Relaxed surfaces of LaNbO4 (C2/c)

Miller indices refer to the conventional cell with roughly a = 7.4 Å, b = 11.5 Å, c = 5.2 Å, beta = 130.9°. A slab's termination, or an adsorbate's site, needn't be the most stable one. Unless it was free, the lattice is the bulk crystal's, which may come from another functional.

A (021) slab (8 La, 8 Nb and 32 O atoms), relaxed in r2SCAN:
48
Lattice="6.9906 0 0 -0.2391 7.3968 0 0 0 29.353" pbc="T T F"
O 2.284 6.543 8.023
O 5.627 5.959 9.055
O 1.103 4.402 9.301
O 5.312 3.002 9.366
Nb 2.456 6.395 9.738
La 6.112 0.753 9.868
Nb 6.331 4.51 9.886
O 3.769 0.575 10.042
La 2.824 2.82 9.955
O 3.429 4.926 10.628
O 0.854 6.943 10.619
O 0.621 2.453 11.093
O 6.181 4.782 11.78
O 5.867 0.715 12.245
O 3.466 2.444 12.243
O 2.942 6.95 12.823
Nb 0.39 2.859 12.925
La 3.99 4.726 13.03
La 0.488 6.565 13.058
Nb 4.242 1.026 13.168
O 1.496 4.307 13.265
O 5.702 3.033 13.824
O 1.151 1.453 13.872
O 5.317 6.429 14.324
O 4.006 1.277 15.029
O 3.621 4.673 15.529
O 1.182 6.253 15.481
O 0.836 3.399 16.088
Nb 5.081 6.68 16.185
La 1.844 1.141 16.295
La 5.334 2.979 16.323
Nb 1.943 4.847 16.428
O 6.381 0.756 16.53
O 5.857 5.262 17.11
O 3.456 6.991 17.108
O 3.143 2.924 17.573
O 1.712 5.253 18.26
O 1.478 0.763 18.734
O 5.894 2.78 18.725
O 5.554 7.13 19.311
La 6.499 4.886 19.398
Nb 2.992 3.196 19.467
La 3.211 6.953 19.485
Nb 6.867 1.311 19.615
O 4.011 4.704 19.987
O 1.229 3.304 20.052
O 3.696 1.747 20.299
O 0.049 1.162 21.33

A (021) slab (8 La, 8 Nb and 32 O atoms), relaxed in r2SCAN:
48
Lattice="6.9906 0 0 -0.2391 7.3968 0 0 0 27.8993" pbc="T T F"
O 3.562 3.63 7.812
O 3.527 0.711 8.389
O 1 1.951 8.378
O 0.482 6.442 8.552
Nb 4.55 2.634 9.033
La 1.421 4.167 9.041
Nb 1.771 0.506 9.128
La 4.973 6.349 9.123
O 5.892 3.951 9.194
O 5.619 1.088 9.88
O 2.746 6.063 10.192
O 3.234 2.966 10.266
O 1.512 0.786 11.011
O 5.599 5.938 11.419
O 1.024 4.287 11.49
Nb 2.429 6.368 12.091
La 6.277 0.846 12.236
O 5.306 3.097 12.168
Nb 6.382 4.565 12.417
O 3.799 0.375 12.508
La 2.769 2.621 12.511
O 3.228 4.984 13.052
O 0.818 6.574 13.086
O 0.624 2.534 13.615
O 6.127 4.863 14.284
O 5.933 0.823 14.813
O 3.523 2.413 14.847
La 3.983 4.775 15.388
O 2.953 7.022 15.391
Nb 0.37 2.831 15.482
O 1.446 4.3 15.732
La 0.474 6.551 15.664
Nb 4.322 1.028 15.809
O 5.728 3.109 16.409
O 1.153 1.459 16.48
O 5.24 6.61 16.888
O 3.518 4.431 17.634
O 4.005 1.334 17.708
O 1.133 6.309 18.02
O 0.86 3.446 18.705
La 1.779 1.048 18.776
Nb 4.981 6.891 18.771
La 5.331 3.23 18.859
Nb 2.202 4.763 18.866
O 6.27 0.955 19.348
O 5.752 5.446 19.521
O 3.225 6.685 19.51
O 3.19 3.766 20.087

A (021) slab (12 La, 12 Nb and 48 O atoms), relaxed in r2SCAN with the first 24 atoms held:
72
Lattice="6.9906 0 0 -0.2391 7.3968 0 0 0 34.3924" pbc="T T F"
O 6.119 4.818 14.313
O 5.937 0.786 14.774
O 3.494 2.402 14.761
O 2.951 6.949 15.344
Nb 0.38 2.845 15.455
La 3.953 4.699 15.549
La 0.47 6.551 15.597
Nb 4.281 1.007 15.69
O 1.471 4.301 15.802
O 1.168 1.45 16.385
O 5.716 3.067 16.372
O 5.294 6.431 16.833
O 4.029 1.275 17.56
O 3.608 4.639 18.02
O 1.165 6.255 18.008
O 0.861 3.405 18.591
Nb 5.042 6.698 18.702
La 1.863 1.155 18.795
La 5.37 3.007 18.844
Nb 1.952 4.86 18.937
O 6.372 0.757 19.048
O 5.829 5.303 19.631
O 3.387 6.92 19.619
O 3.204 2.887 20.079
O 3.558 3.616 7.776
O 3.52 0.702 8.386
O 0.999 1.955 8.374
O 0.48 6.444 8.563
Nb 4.548 2.634 8.999
La 1.413 4.174 9.033
Nb 1.766 0.513 9.132
La 4.966 6.346 9.131
O 5.889 3.95 9.16
O 5.617 1.088 9.865
O 3.238 2.984 10.232
O 2.753 6.061 10.218
O 1.51 0.807 11.01
O 5.589 5.934 11.432
O 1.016 4.298 11.487
O 5.304 3.1 12.143
Nb 2.447 6.355 12.119
La 6.277 0.85 12.211
Nb 6.375 4.561 12.435
O 3.795 0.385 12.518
La 2.767 2.648 12.466
O 3.232 4.988 13.103
O 0.809 6.566 13.085
O 0.618 2.565 13.591
O 1.714 5.141 20.801
O 1.524 1.14 21.307
O 6.091 2.717 21.289
La 6.556 5.058 21.926
O 5.528 7.321 21.874
Nb 2.948 3.144 21.958
O 4.02 4.606 22.249
La 3.046 6.855 22.182
Nb 6.876 1.351 22.273
O 1.317 3.408 22.905
O 3.735 1.772 22.96
O 0.822 6.899 23.383
O 6.57 1.645 24.174
O 6.085 4.722 24.16
O 3.706 6.618 24.527
O 3.434 3.756 25.232
La 4.357 1.36 25.261
Nb 0.566 7.193 25.26
La 0.92 3.532 25.36
Nb 4.775 5.072 25.394
O 1.852 1.262 25.829
O 1.334 5.751 26.018
O 5.803 7.004 26.007
O 5.765 4.09 26.616

A (021) slab (12 La, 12 Nb and 48 O atoms), relaxed in r2SCAN with the first 24 atoms held:
72
Lattice="6.9906 0 0 -0.2391 7.3968 0 0 0 35.8461" pbc="T T F"
O 4.029 1.275 15.04
O 3.608 4.639 15.501
O 1.165 6.255 15.488
O 0.861 3.405 16.071
Nb 5.042 6.698 16.182
La 1.863 1.155 16.275
La 5.37 3.007 16.324
Nb 1.952 4.86 16.417
O 6.372 0.757 16.529
O 5.829 5.303 17.112
O 3.387 6.92 17.099
O 3.204 2.887 17.56
O 1.7 5.127 18.286
O 1.518 1.095 18.747
O 6.066 2.711 18.735
O 5.523 7.258 19.318
Nb 2.952 3.155 19.429
La 6.525 5.008 19.522
La 3.041 6.86 19.571
Nb 6.853 1.317 19.664
O 4.043 4.61 19.775
O 1.297 3.376 20.345
O 3.739 1.76 20.358
O 0.875 6.74 20.806
O 2.26 6.57 8.028
O 5.643 5.949 9.048
O 1.117 4.403 9.298
O 5.321 2.992 9.359
Nb 2.451 6.391 9.739
La 6.117 0.743 9.866
Nb 6.342 4.5 9.881
O 3.777 0.563 10.05
La 2.834 2.812 9.956
O 3.438 4.92 10.618
O 0.857 6.937 10.632
O 0.625 2.451 11.083
O 6.184 4.775 11.774
O 5.877 0.72 12.247
O 3.48 2.434 12.248
O 2.941 6.947 12.83
Nb 0.395 2.858 12.917
La 3.994 4.72 13.022
La 0.481 6.561 13.063
Nb 4.252 1.012 13.175
O 1.5 4.307 13.249
O 5.719 3.042 13.834
O 1.164 1.454 13.864
O 5.301 6.432 14.317
O 6.594 1.583 21.529
O 6.176 4.973 22.012
O 3.741 6.561 21.982
O 3.404 3.708 22.597
Nb 0.652 7.002 22.671
La 4.423 1.454 22.783
La 0.91 3.295 22.824
Nb 4.509 5.157 22.929
O 1.963 1.068 23.016
O 1.424 5.581 23.598
O 6.017 7.295 23.6
O 5.711 3.24 24.072
O 4.279 5.563 24.763
O 4.047 1.078 25.214
O 1.466 3.095 25.228
O 1.366 0.055 25.796
La 2.07 5.203 25.891
Nb 5.553 3.515 25.965
La 5.778 7.272 25.98
Nb 2.453 1.624 26.107
O 3.788 3.612 26.548
O 6.574 5.023 26.487
O 6.252 2.066 26.798
O 2.644 1.445 27.818
